Relaxed surfaces of CaBeSi (P63/mmc)

Miller indices refer to the conventional cell with roughly a = 3.9 Å, c = 8.7 Å. A slab's termination, or an adsorbate's site, needn't be the most stable one. Unless it was free, the lattice is the bulk crystal's, which may come from another functional.

A (0001) slab (8 Be, 8 Ca and 8 Si atoms), relaxed in r2SCAN:
24
Lattice="3.9542 0 0 0 6.8489 0 0 0 31.8559" pbc="T T F"
Ca 0 0.105 7.909
Be 0 4.529 9.523
Si 1.977 5.67 9.505
Be 1.977 1.203 9.68
Si 0 2.299 9.751
Ca 1.977 3.444 11.726
Ca 0 6.834 11.745
Si 1.977 1.137 13.828
Be 0 2.282 13.808
Si 0 4.571 13.831
Be 1.977 5.711 13.827
Ca 0 0.001 15.94
Ca 1.977 3.423 15.916
Be 1.977 1.143 18.048
Si 0 2.288 18.028
Be 0 4.562 18.029
Si 1.977 5.703 18.025
Ca 1.977 3.439 20.11
Ca 0 6.829 20.13
Si 1.977 1.126 22.105
Be 0 2.222 22.176
Be 1.977 5.744 22.333
Si 0 4.604 22.35
Ca 1.977 3.32 23.947

A (0001) slab (4 Be, 4 Ca and 4 Si atoms), relaxed in r2SCAN with the first 6 atoms held:
12
Lattice="3.9542 0 0 -1.9771 3.4245 0 0 0 29.7514" pbc="T T F"
Be 1.977 1.141 11.719
Si 0 2.283 11.719
Ca 0 0 13.823
Si 1.977 1.141 15.928
Be 0 2.283 15.928
Ca 0 0 18.032
Be 0 2.283 7.404
Si 1.977 1.141 7.53
Ca 0 0 9.552
Be 1.977 1.141 20.211
Si 0 2.283 20.202
Ca 0 0 22.107

A (10-12) slab (10 Be, 10 Ca and 10 Si atoms), relaxed in r2SCAN:
30
Lattice="3.9542 0 0 0 10.8522 0 0 0 26.5308" pbc="T T F"
Si 1.977 4.117 7.657
Be 0 9.357 7.719
Ca 0 6.312 7.801
Ca 1.977 1.134 8.072
Si 1.977 8.832 8.24
Be 0 3.371 8.371
Be 1.977 7.363 10.088
Si 0 1.887 10.178
Ca 1.977 4.326 10.598
Ca 0 9.749 10.667
Si 0 6.729 10.997
Be 1.977 1.221 11.083
Be 0 5.289 12.765
Si 1.977 10.698 12.878
Ca 0 2.207 13.265
Ca 1.977 7.633 13.265
Si 1.977 4.568 13.652
Be 0 9.978 13.766
Be 1.977 3.194 15.448
Si 0 8.538 15.534
Ca 1.977 0.088 15.933
Ca 0 5.518 15.864
Si 0 2.528 16.353
Be 1.977 7.903 16.443
Be 0 1.043 18.16
Si 1.977 6.435 18.291
Ca 1.977 3.281 18.458
Ca 0 8.955 18.73
Be 0 5.909 18.812
Si 1.977 0.298 18.873

A (10-13) slab (20 Be, 20 Ca and 20 Si atoms), relaxed in r2SCAN:
60
Lattice="7.9085 0 0 1.9771 13.2817 0 0 0 25.8721" pbc="T T F"
Ca 7.91 0.132 7.602
Be 3.955 2.336 7.823
Be 7.91 3.008 7.869
Si 1.92 2.255 8.326
Si 5.991 2.252 8.325
Ca 1.972 5.407 8.738
Ca 5.934 5.396 8.742
Si 1.976 8.445 8.91
Si 5.932 8.388 8.915
Be 3.95 7.522 9.461
Be 7.912 7.531 9.476
Ca 3.993 10.528 9.606
Ca 7.869 10.533 9.606
Be 2.002 0.422 9.789
Be 5.908 0.423 9.79
Si 1.978 12.791 10.431
Si 5.931 12.892 10.561
Ca 3.953 2.643 10.842
Ca 7.91 2.651 10.847
Si 3.951 5.68 10.929
Si 7.911 5.684 10.95
Be 1.977 4.826 11.693
Be 5.931 4.833 11.694
Ca 1.976 7.965 11.855
Ca 5.933 7.975 11.855
Be 1.977 11.034 11.916
Be 5.932 11.089 11.968
Si 3.955 10.227 12.71
Si 7.907 10.227 12.714
Ca 1.977 0.019 12.936
Ca 5.931 0.019 12.936
Si 1.976 3.092 13.162
Si 5.933 3.092 13.158
Be 7.908 2.231 13.904
Be 3.954 2.285 13.956
Ca 7.907 5.344 14.018
Ca 3.955 5.354 14.017
Be 3.954 8.493 14.179
Be 7.909 8.487 14.178
Si 1.98 7.639 14.943
Si 5.929 7.635 14.922
Ca 1.978 10.677 15.031
Ca 5.93 10.668 15.025
Si 7.909 0.427 15.311
Si 3.954 0.529 15.441
Be 3.93 12.897 16.083
Be 7.932 12.896 16.082
Ca 1.938 2.792 16.266
Ca 5.971 2.786 16.266
Be 1.982 5.797 16.411
Be 5.928 5.788 16.396
Si 3.956 4.874 16.962
Si 7.908 4.932 16.957
Ca 3.96 7.913 17.134
Ca 7.906 7.924 17.13
Si 4.012 11.064 17.546
Si 7.849 11.067 17.547
Be 5.93 10.312 18.003
Be 1.976 10.983 18.049
Ca 5.93 13.187 18.27

A (11-24) slab (16 Be, 16 Ca and 16 Si atoms), relaxed in r2SCAN:
48
Lattice="6.8489 0 0 0 11.5501 0 0 0 25.1067" pbc="T T F"
Si 1.117 0.23 7.511
Ca 0.093 3.03 7.523
Si 5.732 6.005 7.511
Ca 6.755 8.806 7.523
Be 0.934 5.713 7.81
Be 5.915 11.488 7.81
Ca 3.392 1.662 8.916
Si 2.371 4.584 8.942
Be 4.636 4.572 8.895
Ca 3.457 7.437 8.916
Be 2.213 10.347 8.895
Si 4.478 10.359 8.942
Si 5.725 3.194 10.338
Si 1.124 8.969 10.338
Be 1.163 3.237 10.374
Be 5.686 9.012 10.374
Ca 0.028 0.358 10.464
Ca 6.821 6.133 10.464
Si 2.31 1.909 11.826
Be 4.585 1.869 11.8
Ca 3.436 4.782 11.835
Be 2.264 7.644 11.8
Si 4.539 7.684 11.826
Ca 3.413 10.557 11.835
Si 5.734 0.525 13.281
Be 1.16 0.565 13.306
Ca 6.837 3.427 13.271
Si 1.115 6.3 13.281
Be 5.689 6.34 13.306
Ca 0.012 9.202 13.271
Ca 3.453 2.076 14.643
Ca 3.396 7.851 14.643
Be 2.262 4.972 14.733
Be 4.587 10.747 14.733
Si 4.549 5.015 14.769
Si 2.3 10.79 14.769
Ca 6.817 0.772 16.191
Si 1.054 3.626 16.165
Be 5.637 3.638 16.211
Ca 0.032 6.547 16.191
Be 1.212 9.413 16.211
Si 5.795 9.401 16.165
Be 2.49 2.496 17.297
Be 4.359 8.271 17.297
Si 4.542 2.204 17.596
Ca 3.331 5.179 17.584
Si 2.307 7.979 17.596
Ca 3.518 10.954 17.584
